Relaxed point defects in TeBe4O7 (P63mc)

Each is one defect in a periodic cell, named by the atoms that it adds and removes. Nearby atoms may have rearranged, and its site needn't be the most stable one. Unless it was free, the lattice is the bulk crystal's, which may come from another functional.

Be in place of one O atom (Be33O55Te8, charge -3, atomic moments summing to 0.9 μB), loosely relaxed in r2SCAN:
96
Lattice="-5.3658 0 8.7441 -5.3658 0 -8.7441 -5.3658 -9.2939 0" pbc="T T T"
Be -10.717 -9.286 -8.188
Be -8.015 -4.64 -8.245
O -10.602 -7.937 -7.446
Be -9.374 -4.845 -6.247
Be -10.755 -7.965 -5.989
Be -7.966 -3.039 -6.028
Be -6.728 -0.835 -5.973
O -8.018 -4.591 -5.507
O -6.674 -2.367 -5.45
O -5.362 -0.131 -5.4
O -11.062 -6.791 -5.103
Te -8.177 -7.896 -4.572
Te -5.355 -3.188 -4.341
Be -10.201 -5.898 -4.225
Be -8.145 -4.528 -3.851
Be -5.419 -0.088 -3.753
O -8.838 -5.943 -3.397
O -6.725 -4.029 -3.275
O -12.08 -8.689 -3.162
O -9.449 -8.698 -3.205
O -9.248 -3.585 -3.183
O -5.399 -1.653 -3.227
Be -6.789 -8.437 -1.777
Be -8.249 -6.154 -1.78
Be -12.087 -8.566 -1.614
Be -9.419 -8.572 -1.641
O -6.941 -6.921 -1.6
Be -6.718 -3.918 -1.626
Be -4.015 -3.872 -1.612
Be -9.373 -3.814 -1.592
Be -5.387 -1.59 -1.603
O -13.45 -9.291 -1.055
O -8.043 -9.263 -1.1
O -12.062 -6.987 -1.104
O -9.421 -7.02 -1.087
O -10.713 -4.637 -1.116
O -8.075 -4.648 -1.086
O -5.356 -4.5 -1.105
O -6.748 -2.353 -1.131
O -4.02 -2.322 -1.099
O -5.381 -0.054 -1.088
O -9.478 -2.301 -1.046
Te -5.421 -6.233 -0.081
Te -10.736 -6.211 0.003
Te -8.074 -1.575 0.005
Te -2.663 -1.526 -0.016
Be -5.371 -0.017 0.497
Be -8.026 -4.698 0.572
O -10.774 -7.799 1.069
O -12.072 -5.396 1.096
O -9.386 -5.432 1.106
O -3.954 -5.327 1.107
O -8.091 -3.152 1.092
O -2.608 -3.1 1.083
O -9.441 -0.869 1.117
O -6.672 -0.807 1.059
O -4.042 -0.751 1.056
O -1.309 -0.799 1.111
O -6.787 -5.367 1.304
Be -10.77 -7.755 2.696
Be -12.07 -5.46 2.737
Be -8.039 -3.199 2.734
Be -9.42 -0.925 2.735
Be -6.695 -0.862 2.666
Be -4.004 -0.799 2.68
Be -9.376 -5.5 2.758
Be -6.558 -5.43 2.819
O -6.761 -2.37 3.125
O -3.976 -2.34 3.099
O -12.071 -6.973 3.184
O -9.55 -6.966 3.213
O -8.053 -0.236 3.181
O -2.698 -0.192 3.239
O -5.379 -0.047 3.207
O -10.724 -4.707 3.271
O -7.999 -4.738 3.336
O -9.377 -2.431 3.283
O -5.191 -4.663 3.464
Te -8.023 -7.744 4.336
Te -5.36 -2.865 4.458
Be -10.741 -9.17 4.834
Be -8.014 -4.683 4.955
O -12.161 -8.547 5.308
O -9.435 -8.459 5.446
O -9.35 -3.905 5.497
O -6.706 -3.913 5.537
O -8.001 -6.117 5.557
O -5.383 -1.281 5.591
Be -9.391 -8.466 7.093
Be -8.022 -6.185 7.107
Be -6.703 -3.87 7.124
Be -5.386 -1.423 7.166
O -9.237 -7.005 7.617
O -6.677 -2.306 7.626
O -10.775 -9.177 7.66
O -8.027 -4.62 7.659

Be in place of one Te atom (Be33O56Te7, charge -4), loosely relaxed in r2SCAN:
96
Lattice="-5.3658 0 8.7441 -5.3658 0 -8.7441 -5.3658 -9.2939 0" pbc="T T T"
Be -10.744 -9.128 -8.231
Be -8.202 -4.721 -8.229
Be -10.744 -7.733 -6.138
Be -9.406 -5.424 -6.138
Be -8.055 -3.113 -6.026
Be -6.701 -0.756 -6.025
O -8.046 -4.631 -5.479
O -6.73 -2.306 -5.477
O -5.378 -0.012 -5.471
O -9.418 -6.96 -5.449
Te -8.07 -7.722 -4.371
Te -5.379 -3.099 -4.367
Be -10.743 -9.282 -3.859
Be -8.057 -4.647 -3.859
O -12.067 -8.53 -3.257
O -9.419 -8.532 -3.258
O -8.069 -6.163 -3.279
O -9.381 -3.866 -3.269
O -6.749 -3.853 -3.286
O -5.378 -1.523 -3.264
Be -12.099 -8.506 -1.613
Be -9.389 -8.507 -1.613
Be -6.679 -8.388 -1.568
Be -7.929 -6.214 -1.566
Be -6.633 -3.962 -1.563
Be -4.125 -3.964 -1.563
Be -9.373 -3.883 -1.62
Be -5.378 -1.555 -1.615
O -13.422 -9.286 -1.102
O -10.744 -9.289 -1.105
O -8.066 -9.287 -1.102
O -12.088 -6.972 -1.101
O -9.401 -6.972 -1.101
O -6.738 -6.978 -1.1
O -10.745 -4.616 -1.121
O -8.062 -4.638 -1.121
O -5.379 -4.62 -1.103
O -9.428 -2.332 -1.114
O -6.712 -2.313 -1.099
O -4.043 -2.313 -1.101
Te -10.744 -6.181 -0.009
Be -5.381 -6.192 0.041
Te -8.07 -1.548 -0.008
Te -2.685 -1.548 -0.003
Be -10.744 -9.288 0.525
Be -7.923 -4.72 0.516
O -10.743 -7.767 1.107
O -5.379 -7.76 1.111
O -12.089 -5.402 1.092
O -9.401 -5.402 1.092
O -6.735 -5.407 1.111
O -4.023 -5.408 1.111
O -8.076 -3.099 1.098
O -2.68 -3.1 1.099
O -9.418 -0.775 1.097
O -6.697 -0.758 1.113
O -4.059 -0.757 1.113
O -1.335 -0.778 1.097
Be -6.718 -5.423 2.606
Be -10.744 -7.74 2.732
Be -12.104 -5.406 2.712
Be -9.386 -5.406 2.712
Be -8.066 -3.114 2.718
Be -9.42 -0.755 2.719
Be -6.721 -0.763 2.74
Be -4.034 -0.763 2.74
O -10.743 -9.288 3.256
O -6.704 -6.96 3.295
O -12.062 -6.95 3.258
O -9.426 -6.95 3.259
O -10.744 -4.656 3.254
O -5.379 -4.657 3.297
O -8.077 -4.631 3.265
O -9.391 -2.306 3.266
O -6.742 -2.305 3.27
O -4.014 -2.305 3.271
O -8.064 -0.013 3.266
O -2.691 -0.013 3.266
Te -8.05 -7.722 4.371
Te -5.378 -3.11 4.362
Be -10.743 -9.278 4.9
Be -8.065 -4.648 4.885
O -12.078 -8.531 5.448
O -9.405 -8.536 5.447
O -8.052 -6.164 5.465
O -9.377 -3.86 5.458
O -6.744 -3.862 5.474
O -5.379 -1.532 5.46
Be -6.751 -3.883 7.124
Be -5.378 -1.512 7.118
Be -9.443 -8.389 7.175
Be -8.195 -6.214 7.177
O -10.744 -9.293 7.612
O -9.385 -6.979 7.642
O -8.061 -4.638 7.622
O -6.695 -2.331 7.63

Be in place of one Te atom (Be33O56Te7, charge -3, atomic moments summing to 0.8 μB), loosely relaxed in r2SCAN:
96
Lattice="-5.3658 0 8.7441 -5.3658 0 -8.7441 -5.3658 -9.2939 0" pbc="T T T"
Be -10.745 -9.135 -8.231
Be -8.195 -4.722 -8.231
Be -10.744 -7.743 -6.12
Be -9.402 -5.419 -6.125
Be -8.062 -3.111 -6.023
Be -6.705 -0.756 -6.02
O -9.42 -6.957 -5.459
O -8.049 -4.633 -5.486
O -6.736 -2.306 -5.477
O -5.378 -0.011 -5.473
Te -8.069 -7.725 -4.375
Te -5.376 -3.101 -4.377
Be -10.743 -9.282 -3.858
Be -8.067 -4.645 -3.864
O -12.069 -8.531 -3.261
O -9.417 -8.531 -3.262
O -8.069 -6.159 -3.28
O -9.383 -3.863 -3.268
O -6.746 -3.862 -3.283
O -5.377 -1.528 -3.264
Be -12.095 -8.508 -1.619
Be -9.395 -8.508 -1.619
Be -6.684 -8.408 -1.59
Be -7.962 -6.203 -1.585
Be -9.383 -3.876 -1.619
Be -6.674 -3.929 -1.595
Be -4.085 -3.931 -1.595
Be -5.378 -1.549 -1.618
O -13.426 -9.278 -1.102
O -10.745 -9.29 -1.11
O -8.063 -9.276 -1.101
O -12.097 -6.972 -1.103
O -9.392 -6.972 -1.105
O -6.749 -6.973 -1.105
O -10.745 -4.617 -1.113
O -8.065 -4.634 -1.124
O -5.38 -4.598 -1.115
O -9.423 -2.325 -1.11
O -6.705 -2.323 -1.095
O -4.051 -2.324 -1.094
Te -10.743 -6.186 -0.013
Te -8.073 -1.547 -0.004
Te -2.687 -1.546 -0.005
Be -5.373 -6.258 0.231
Be -10.744 -9.287 0.521
Be -7.929 -4.721 0.513
O -10.744 -7.767 1.108
O -5.379 -7.747 1.11
O -12.103 -5.412 1.093
O -9.388 -5.408 1.095
O -6.716 -5.417 1.099
O -4.04 -5.418 1.1
O -8.061 -3.109 1.098
O -2.694 -3.109 1.099
O -9.417 -0.762 1.1
O -6.696 -0.76 1.109
O -4.059 -0.76 1.11
O -1.337 -0.768 1.1
Be -6.721 -5.419 2.619
Be -10.744 -7.74 2.736
Be -12.103 -5.411 2.716
Be -9.386 -5.41 2.717
Be -8.059 -3.11 2.72
Be -9.415 -0.754 2.724
Be -6.719 -0.764 2.739
Be -4.036 -0.764 2.74
O -10.743 -9.288 3.253
O -12.066 -6.954 3.26
O -9.422 -6.954 3.261
O -6.701 -6.956 3.284
O -10.745 -4.658 3.25
O -5.378 -4.658 3.278
O -8.073 -4.633 3.258
O -9.383 -2.304 3.266
O -6.737 -2.304 3.268
O -4.019 -2.305 3.27
O -8.06 -0.011 3.267
O -2.694 -0.012 3.267
Te -8.051 -7.723 4.37
Te -5.38 -3.107 4.363
Be -10.743 -9.284 4.895
Be -8.055 -4.645 4.88
O -12.075 -8.531 5.453
O -9.411 -8.532 5.452
O -8.052 -6.159 5.465
O -9.376 -3.864 5.462
O -6.74 -3.862 5.477
O -5.378 -1.531 5.465
Be -6.743 -3.876 7.125
Be -5.379 -1.513 7.12
Be -9.439 -8.407 7.155
Be -8.165 -6.205 7.16
O -10.745 -9.287 7.614
O -9.377 -6.974 7.639
O -8.06 -4.635 7.621
O -6.701 -2.325 7.635

Te in place of one O atom (Be32O55Te9, charge +2), loosely relaxed in r2SCAN:
96
Lattice="-5.3658 0 8.7441 -5.3658 0 -8.7441 -5.3658 -9.2939 0" pbc="T T T"
Be -7.928 -4.563 -8.235
Be -5.372 -0.079 -8.215
Be -9.31 -5.405 -6.01
Be -8.023 -3.097 -6.001
Be -6.677 -0.801 -5.98
Be -10.676 -7.806 -5.946
O -9.388 -6.963 -5.513
O -8.012 -4.63 -5.465
O -6.709 -2.311 -5.464
O -5.345 -0.026 -5.444
Te -8.035 -7.736 -4.376
Te -5.349 -3.07 -4.375
Be -8.017 -4.618 -3.862
Be -5.347 -0.008 -3.829
O -9.411 -8.476 -3.266
O -8.038 -6.156 -3.278
O -9.358 -3.866 -3.29
O -6.72 -3.839 -3.279
O -5.336 -1.52 -3.257
O -12.056 -8.528 -3.248
Be -6.734 -8.587 -1.673
Be -8.095 -6.178 -1.689
Be -9.386 -3.843 -1.687
Be -6.702 -3.794 -1.67
Be -3.935 -3.761 -1.711
Be -12.076 -8.515 -1.619
Be -9.403 -8.536 -1.646
Be -5.356 -1.52 -1.624
O -5.287 -4.451 -1.259
O -2.699 -0.039 -1.151
O -10.736 -9.272 -1.111
O -13.432 -9.226 -1.087
O -12.105 -6.962 -1.116
O -10.71 -4.625 -1.127
O -8.037 -4.628 -1.111
O -9.397 -2.326 -1.077
O -6.699 -2.28 -1.11
O -4.028 -2.297 -1.1
O -6.939 -7.116 -1.006
O -9.38 -6.973 -1.043
Te -10.789 -6.179 -0.015
Te -5.175 -5.886 -0.031
Te -2.676 -1.568 -0.005
Te -8.034 -1.495 -0.006
Be -8.383 -4.429 0.418
Be -10.721 -9.287 0.519
Te -7.567 -7.32 0.947
O -10.723 -7.736 1.101
O -12.043 -5.362 1.121
O -9.438 -5.343 1.109
O -3.787 -5.332 1.136
O -7.996 -3.108 1.098
O -2.65 -3.092 1.11
O -4.031 -0.761 1.098
O -1.303 -0.846 1.11
O -9.384 -0.732 1.116
O -6.681 -0.745 1.107
O -5.615 -7.876 1.186
Be -10.738 -7.745 2.739
Be -8.017 -3.09 2.745
Be -6.691 -0.754 2.741
Be -4.023 -0.768 2.726
Be -12.051 -5.402 2.769
Be -9.39 -5.388 2.783
Be -9.372 -0.779 2.761
Be -6.667 -5.424 3.131
O -9.353 -6.968 3.229
O -5.342 -4.658 3.219
O -9.361 -2.323 3.238
O -10.716 -9.281 3.257
O -6.676 -6.981 3.309
O -12.041 -6.949 3.274
O -10.707 -4.668 3.316
O -8.014 -4.648 3.26
O -6.703 -2.302 3.262
O -3.989 -2.305 3.255
O -8.035 -0.014 3.288
O -2.666 -0.007 3.279
Te -8.076 -7.777 4.439
Te -5.337 -3.056 4.357
Be -10.74 -9.292 4.886
Be -8.045 -4.605 4.905
O -6.676 -3.893 5.442
O -9.307 -3.809 5.433
O -12.039 -8.502 5.472
O -9.441 -8.507 5.505
O -8.038 -6.159 5.452
O -5.347 -1.515 5.476
Be -8.027 -6.148 7.081
Be -6.678 -3.85 7.083
Be -5.355 -1.534 7.116
Be -9.424 -8.481 7.153
O -10.741 -9.288 7.645
O -9.352 -6.914 7.62
O -8.009 -4.607 7.605
O -6.677 -2.328 7.622

Te in place of one O atom (Be32O55Te9, charge +4), loosely relaxed in r2SCAN:
96
Lattice="-5.3658 0 8.7441 -5.3658 0 -8.7441 -5.3658 -9.2939 0" pbc="T T T"
Be -7.93 -4.631 -8.222
Be -5.246 -0.061 -8.249
Be -9.308 -5.4 -5.986
Be -8.017 -3.098 -5.956
Be -10.708 -7.776 -5.929
Be -6.678 -0.78 -5.871
O -9.404 -6.96 -5.507
O -7.998 -4.631 -5.464
O -6.69 -2.297 -5.506
O -5.35 -0.008 -5.45
Te -8.034 -7.731 -4.394
Te -5.334 -3.081 -4.389
Be -8.007 -4.627 -3.86
Be -5.347 -0.002 -3.836
O -12.053 -8.501 -3.266
O -9.382 -8.522 -3.269
O -8.027 -6.171 -3.272
O -9.346 -3.859 -3.294
O -6.703 -3.848 -3.297
O -5.365 -1.516 -3.286
Be -6.641 -8.533 -1.757
Be -9.489 -8.469 -1.704
Be -8.113 -6.164 -1.687
Be -9.379 -3.833 -1.705
Be -6.712 -3.795 -1.687
Be -3.969 -3.818 -1.718
Be -5.415 -1.501 -1.68
Be -12.1 -8.49 -1.628
O -5.319 -4.476 -1.21
O -4.052 -2.288 -1.165
O -10.749 -9.264 -1.131
O -13.44 -9.207 -1.074
O -12.12 -6.951 -1.082
O -9.39 -6.986 -1.078
O -10.693 -4.613 -1.092
O -8.039 -4.626 -1.126
O -9.398 -2.321 -1.078
O -6.707 -2.278 -1.131
O -8.041 -9.196 -0.95
O -6.929 -7.122 -0.97
Te -10.766 -6.182 -0.005
Te -2.724 -1.689 -0.031
Te -8.027 -1.499 -0.018
Te -5.28 -5.866 0.064
Be -8.425 -4.385 0.384
Be -10.77 -9.277 0.5
Te -7.633 -7.998 0.748
O -10.674 -7.75 1.097
O -9.286 -5.458 1.086
O -12.008 -5.367 1.133
O -3.824 -5.352 1.146
O -8.008 -3.1 1.092
O -2.634 -3.123 1.131
O -9.388 -0.762 1.121
O -6.672 -0.753 1.1
O -3.983 -0.708 1.076
O -1.43 -0.638 1.067
O -5.64 -7.906 1.153
Be -6.686 -0.754 2.744
Be -10.728 -7.738 2.754
Be -12.025 -5.4 2.781
Be -9.343 -5.403 2.767
Be -8.003 -3.087 2.751
Be -9.362 -0.776 2.776
Be -4.028 -0.771 2.757
O -8.025 -9.236 3.221
Be -6.642 -5.399 3.227
O -5.321 -4.642 3.241
O -10.705 -9.28 3.252
O -9.369 -6.956 3.257
O -12.037 -6.949 3.27
O -6.695 -6.941 3.264
O -10.675 -4.651 3.269
O -7.994 -4.64 3.276
O -9.341 -2.311 3.258
O -6.687 -2.297 3.262
O -3.974 -2.288 3.255
O -8.029 -0.003 3.27
Te -8.075 -7.722 4.439
Te -5.327 -3.048 4.369
Be -10.714 -9.288 4.876
Be -8.051 -4.589 4.924
O -9.326 -3.824 5.445
O -12.04 -8.524 5.452
O -9.426 -8.488 5.509
O -8.049 -6.142 5.492
O -6.67 -3.882 5.457
O -5.334 -1.503 5.479
Be -8.071 -6.144 7.133
Be -6.669 -3.88 7.082
Be -5.32 -1.523 7.094
Be -9.415 -8.447 7.154
O -10.73 -9.279 7.634
O -8.018 -4.597 7.629
O -6.681 -2.306 7.63
O -9.456 -6.88 7.704

Te in place of one O atom (Be32O55Te9, charge +6), loosely relaxed in r2SCAN:
96
Lattice="-5.3658 0 8.7441 -5.3658 0 -8.7441 -5.3658 -9.2939 0" pbc="T T T"
Be -10.633 -9.276 -8.256
Be -8.003 -4.644 -8.227
Be -10.655 -7.717 -5.969
Be -9.367 -5.404 -5.969
Be -8.024 -3.091 -5.968
Be -6.619 -0.808 -5.974
O -10.721 -9.262 -5.507
O -8.031 -4.63 -5.501
O -6.717 -2.28 -5.482
O -9.397 -6.925 -5.45
Te -8.043 -7.72 -4.356
Te -5.362 -3.073 -4.363
Be -8.024 -4.625 -3.865
Be -5.326 -0.004 -3.872
O -12.047 -8.518 -3.303
O -9.403 -8.506 -3.259
O -9.366 -3.854 -3.313
O -6.712 -3.859 -3.263
O -5.364 -1.503 -3.276
O -8.031 -6.157 -3.248
Be -12.057 -8.533 -1.657
Be -9.445 -8.488 -1.698
Be -6.642 -8.485 -1.656
Be -8.024 -6.114 -1.656
Be -9.364 -3.807 -1.732
Be -5.4 -1.518 -1.672
Be -4.005 -3.862 -1.64
Be -6.729 -3.825 -1.638
O -13.38 -9.275 -1.129
O -10.726 -9.276 -1.119
O -12.024 -6.977 -1.121
O -10.694 -4.589 -1.123
O -8.063 -4.598 -1.106
O -9.381 -2.315 -1.098
O -6.663 -2.318 -1.076
O -4.041 -2.308 -1.103
O -9.285 -6.993 -0.99
O -6.721 -6.929 -0.972
O -5.37 -4.625 -1.042
O -8.052 -9.153 -0.92
Te -5.135 -6.254 -0.144
Te -2.629 -1.674 -0.078
Te -10.743 -6.119 -0.043
Te -8.027 -1.518 -0.009
Be -8.441 -4.355 0.393
Be -5.488 -0.015 0.467
Te -8.287 -8.139 1.137
O -10.505 -7.773 1.106
O -5.402 -7.69 1.092
O -12.065 -5.437 1.106
O -9.313 -5.43 1.098
O -4.006 -5.407 1.094
O -8.028 -3.089 1.117
O -2.644 -3.107 1.105
O -9.399 -0.75 1.099
O -6.693 -0.729 1.117
O -3.957 -0.614 1.098
O -1.414 -0.593 1.082
Be -10.779 -7.739 2.835
Be -12.053 -5.4 2.779
Be -9.38 -5.342 2.77
Be -8.029 -3.064 2.77
Be -9.365 -0.761 2.758
Be -4.099 -0.821 2.844
Be -6.728 -0.747 2.77
O -8.057 -9.174 3.082
O -9.322 -6.983 3.162
O -6.717 -6.942 3.193
Be -6.679 -5.384 3.235
O -5.361 -4.633 3.243
O -3.995 -2.295 3.245
O -13.41 -9.276 3.292
O -10.735 -9.275 3.274
O -12.038 -6.945 3.285
O -10.71 -4.646 3.277
O -8.033 -4.621 3.285
O -9.367 -2.3 3.282
O -6.707 -2.283 3.272
Te -8.031 -7.691 4.438
Te -5.358 -3.05 4.368
Be -10.767 -9.289 4.902
Be -8.088 -4.534 4.924
O -9.39 -8.529 5.429
O -12.055 -8.501 5.515
O -7.989 -6.112 5.452
O -9.389 -3.859 5.51
O -6.709 -3.86 5.459
O -5.333 -1.498 5.472
Be -9.329 -8.59 7.05
Be -7.931 -6.146 7.064
Be -6.678 -3.871 7.06
Be -5.289 -1.511 7.079
O -9.235 -7.019 7.534
O -10.698 -9.257 7.623
O -8.017 -4.629 7.632
O -6.63 -2.312 7.603

Te in place of one O atom (Be32O55Te9, charge -2), loosely relaxed in r2SCAN:
96
Lattice="-5.3658 0 8.7441 -5.3658 0 -8.7441 -5.3658 -9.2939 0" pbc="T T T"
Be -8.064 -4.447 -8.257
Be -5.346 -0.124 -8.228
O -7.755 -2.99 -7.63
O -10.679 -8.022 -7.543
Te -8.687 -7.397 -7.13
Be -9.401 -5.061 -6.281
Be -10.963 -7.983 -6.057
Be -7.989 -3.084 -6.005
Be -6.683 -0.829 -5.973
O -8.035 -4.622 -5.495
O -6.702 -2.318 -5.433
O -5.353 -0.085 -5.375
Te -8.101 -7.821 -4.26
Te -5.363 -3.133 -4.343
Be -8.07 -4.679 -3.855
Be -5.372 -0.062 -3.749
O -9.37 -3.861 -3.253
O -6.783 -3.835 -3.295
O -12.087 -8.573 -3.227
O -8.063 -6.08 -3.176
O -5.363 -1.59 -3.212
O -9.495 -8.642 -3.086
Be -6.772 -3.832 -1.674
Be -4.018 -3.838 -1.65
Be -12.092 -8.526 -1.584
Be -6.673 -8.442 -1.588
Be -8.057 -6.153 -1.615
Be -9.397 -3.862 -1.618
Be -5.363 -1.553 -1.579
Be -9.433 -8.513 -1.536
O -5.417 -4.513 -1.283
O -13.431 -9.28 -1.061
O -12.077 -6.968 -1.113
O -9.401 -6.951 -1.068
O -6.798 -6.95 -1.103
O -10.746 -4.601 -1.107
O -8.077 -4.6 -1.073
O -9.414 -2.317 -1.124
O -6.709 -2.317 -1.091
O -4.015 -2.308 -1.074
O -8.043 -9.216 -1.031
O -5.404 -0.019 -1.042
Te -5.352 -6.005 -0.06
Te -10.756 -6.168 0.003
Te -8.062 -1.568 0.013
Te -2.654 -1.501 0.004
Be -8.083 -4.64 0.55
Be -5.388 -0.019 0.561
O -4.146 -4.537 1.044
O -10.715 -7.769 1.08
O -9.429 -5.39 1.133
O -12.107 -5.332 1.073
O -8.077 -3.121 1.112
O -9.436 -0.905 1.144
O -6.702 -0.793 1.133
O -4.045 -0.779 1.12
O -1.319 -0.732 1.132
O -6.838 -5.355 1.163
Be -10.737 -7.753 2.709
Be -12.061 -5.413 2.736
Be -6.708 -5.449 2.722
Be -8.041 -3.16 2.736
Be -4.027 -0.793 2.742
Be -9.391 -5.446 2.763
Be -9.334 -0.866 2.83
Be -6.709 -0.86 2.778
O -12.004 -6.934 3.113
O -6.644 -2.446 3.182
O -5.365 -0.026 3.242
O -9.378 -6.997 3.262
O -6.655 -7.027 3.275
O -10.732 -4.703 3.319
O -8.049 -4.685 3.277
O -9.393 -2.417 3.27
O -3.981 -2.343 3.254
O -2.661 -0.044 3.259
O -5.33 -4.792 3.366
O -7.998 -0.37 3.478
Te -8.047 -7.783 4.386
Te -5.341 -3.141 4.362
Be -8.024 -4.656 4.88
Be -5.393 -0.02 4.87
O -9.388 -8.633 5.425
O -7.939 -6.179 5.411
O -5.378 -1.55 5.435
O -11.997 -8.538 5.539
O -9.334 -3.885 5.472
O -6.722 -3.871 5.469
Be -9.395 -8.497 7.07
Be -8.045 -6.198 7.053
Be -6.718 -3.844 7.096
Be -5.367 -1.521 7.072
O -9.319 -6.993 7.348
O -8.043 -4.616 7.595
O -6.698 -2.282 7.585
O -5.35 -0.006 7.639

Te in place of one O atom (Be32O55Te9, charge -4), loosely relaxed in r2SCAN:
96
Lattice="-5.3658 0 8.7441 -5.3658 0 -8.7441 -5.3658 -9.2939 0" pbc="T T T"
Be -8.004 -4.607 -8.18
Be -5.298 -0.022 -8.179
O -10.505 -7.883 -7.577
Be -10.598 -7.762 -6
Be -9.308 -5.394 -6.012
Be -8.007 -3.092 -5.999
Be -6.658 -0.806 -6.022
O -9.263 -6.943 -5.492
O -6.632 -2.361 -5.525
O -5.305 -0.045 -5.484
O -8.022 -4.606 -5.444
Te -7.967 -7.749 -4.386
Te -5.339 -3.085 -4.346
Be -10.724 -9.293 -3.876
Be -8.001 -4.625 -3.854
O -9.311 -8.671 -3.387
O -7.887 -6.15 -3.333
O -9.348 -3.886 -3.295
O -6.755 -3.787 -3.26
O -5.349 -1.516 -3.277
O -12.02 -8.575 -3.219
Be -9.403 -8.505 -1.749
Be -8.104 -6.246 -1.717
Be -9.435 -3.892 -1.66
Be -12.073 -8.472 -1.594
Be -6.71 -8.537 -1.621
O -9.451 -6.997 -1.59
Be -6.712 -3.87 -1.634
Be -4.027 -3.835 -1.6
Be -5.357 -1.522 -1.644
O -10.785 -4.531 -1.255
O -5.359 -4.531 -1.19
O -6.696 -2.296 -1.184
O -2.695 -0.018 -1.155
O -6.847 -7.071 -1.092
O -12.207 -6.974 -1.127
O -8.084 -4.644 -1.126
O -9.373 -2.343 -1.085
O -4.048 -2.3 -1.077
O -5.356 -0.006 -1.141
O -13.408 -9.255 -0.989
Te -10.742 -6.181 -0.015
Te -7.992 -1.583 0.008
Te -2.673 -1.523 0.001
Te -5.362 -6.119 0.096
Be -8.37 -4.504 0.496
Be -5.392 -0.038 0.495
O -11.109 -7.99 1.087
Te -8.146 -7.068 1.094
O -7.707 -3.164 1.086
O -2.659 -3.059 1.121
O -9.368 -0.906 1.138
O -6.608 -0.924 1.11
O -4.035 -0.771 1.105
O -1.274 -0.788 1.09
O -12.172 -5.362 1.195
O -3.912 -5.305 1.166
O -9.673 -4.499 1.216
Be -10.792 -7.742 2.558
O -9.552 -6.721 2.601
Be -9.5 -5.14 2.595
Be -12.065 -5.412 2.75
Be -7.958 -3.131 2.728
Be -6.616 -0.752 2.725
Be -9.327 -0.805 2.759
Be -3.954 -0.774 2.753
Be -6.648 -5.469 3.136
O -5.343 -4.613 3.227
O -7.967 -0.001 3.199
O -10.646 -9.275 3.296
O -11.975 -6.954 3.319
O -7.997 -4.643 3.315
O -9.297 -2.342 3.291
O -6.688 -2.273 3.307
O -3.993 -2.333 3.267
O -2.603 -0.236 3.293
O -6.333 -6.897 3.478
O -10.752 -4.718 3.488
Te -8.029 -7.76 4.428
Te -5.34 -3.073 4.383
Be -10.651 -9.282 4.933
Be -8.076 -4.624 4.945
O -6.739 -3.811 5.44
O -12.021 -8.569 5.479
O -9.334 -3.782 5.508
O -5.318 -1.538 5.507
O -9.417 -8.609 5.64
O -8.073 -6.051 5.571
Be -8.085 -6.141 7.142
Be -6.723 -3.843 7.094
Be -9.409 -8.489 7.207
Be -5.339 -1.542 7.154
O -6.698 -2.297 7.625
O -9.429 -6.926 7.675
O -8.056 -4.577 7.674
O -5.368 -0.02 7.691

Te in place of one O atom (Be32O55Te9, charge +3, atomic moments summing to 0.7 μB), loosely relaxed in r2SCAN:
96
Lattice="-5.3658 0 8.7441 -5.3658 0 -8.7441 -5.3658 -9.2939 0" pbc="T T T"
Be -7.927 -4.583 -8.229
Be -5.35 -0.108 -8.227
Be -9.305 -5.404 -5.993
Be -8.018 -3.095 -5.988
Be -6.672 -0.8 -5.966
Be -10.691 -7.796 -5.942
O -9.395 -6.963 -5.518
O -8.002 -4.63 -5.467
O -6.704 -2.305 -5.47
O -5.347 -0.018 -5.452
Te -8.036 -7.737 -4.389
Te -5.341 -3.069 -4.378
Be -8.01 -4.618 -3.864
Be -5.349 -0.007 -3.838
O -12.055 -8.515 -3.264
O -9.405 -8.487 -3.27
O -8.041 -6.161 -3.28
O -9.35 -3.858 -3.293
O -6.709 -3.849 -3.282
O -5.345 -1.516 -3.266
Be -6.715 -8.605 -1.712
Be -9.419 -8.54 -1.67
Be -8.105 -6.165 -1.702
Be -9.382 -3.835 -1.704
Be -6.71 -3.789 -1.674
Be -3.948 -3.78 -1.702
Be -12.082 -8.509 -1.629
Be -5.373 -1.516 -1.643
O -5.306 -4.469 -1.224
O -10.741 -9.27 -1.121
O -13.439 -9.211 -1.089
O -12.112 -6.962 -1.101
O -10.697 -4.63 -1.117
O -8.04 -4.627 -1.116
O -9.397 -2.329 -1.071
O -6.703 -2.277 -1.115
O -4.035 -2.297 -1.118
O -2.694 -0.002 -1.095
O -6.925 -7.117 -1.01
O -9.357 -6.995 -1.026
Te -10.779 -6.182 -0.011
Te -5.239 -5.868 0.031
Te -2.688 -1.607 -0.017
Te -8.03 -1.485 -0.013
Be -8.445 -4.364 0.386
Be -5.364 0.001 0.51
Te -7.605 -7.561 0.848
O -10.682 -7.739 1.1
O -12.022 -5.363 1.126
O -9.352 -5.393 1.1
O -3.807 -5.346 1.141
O -8.003 -3.093 1.098
O -2.651 -3.106 1.116
O -4.02 -0.755 1.087
O -1.338 -0.81 1.101
O -9.387 -0.737 1.114
O -6.678 -0.735 1.102
O -5.641 -7.898 1.163
Be -10.734 -7.741 2.749
Be -6.687 -0.75 2.74
Be -4.024 -0.767 2.725
Be -12.035 -5.4 2.777
Be -9.363 -5.391 2.783
Be -8.007 -3.085 2.751
Be -9.368 -0.777 2.764
O -8.025 -9.251 3.225
O -9.355 -6.961 3.236
Be -6.641 -5.403 3.238
O -5.322 -4.646 3.235
O -9.351 -2.317 3.247
O -10.709 -9.278 3.254
O -6.681 -6.951 3.28
O -12.039 -6.948 3.272
O -10.688 -4.658 3.296
O -7.997 -4.644 3.271
O -6.691 -2.297 3.259
O -3.975 -2.29 3.261
O -8.032 -0.011 3.278
Te -8.075 -7.754 4.433
Te -5.33 -3.041 4.361
Be -10.73 -9.287 4.881
Be -8.054 -4.594 4.923
O -6.668 -3.894 5.446
O -9.321 -3.819 5.447
O -12.041 -8.509 5.462
O -9.437 -8.493 5.507
O -8.047 -6.155 5.473
O -5.34 -1.506 5.481
Be -8.055 -6.148 7.111
Be -6.677 -3.863 7.082
Be -5.345 -1.538 7.11
Be -9.435 -8.469 7.159
O -8.015 -4.609 7.617
O -6.677 -2.331 7.622
O -5.378 -0.001 7.64
O -9.421 -6.894 7.677
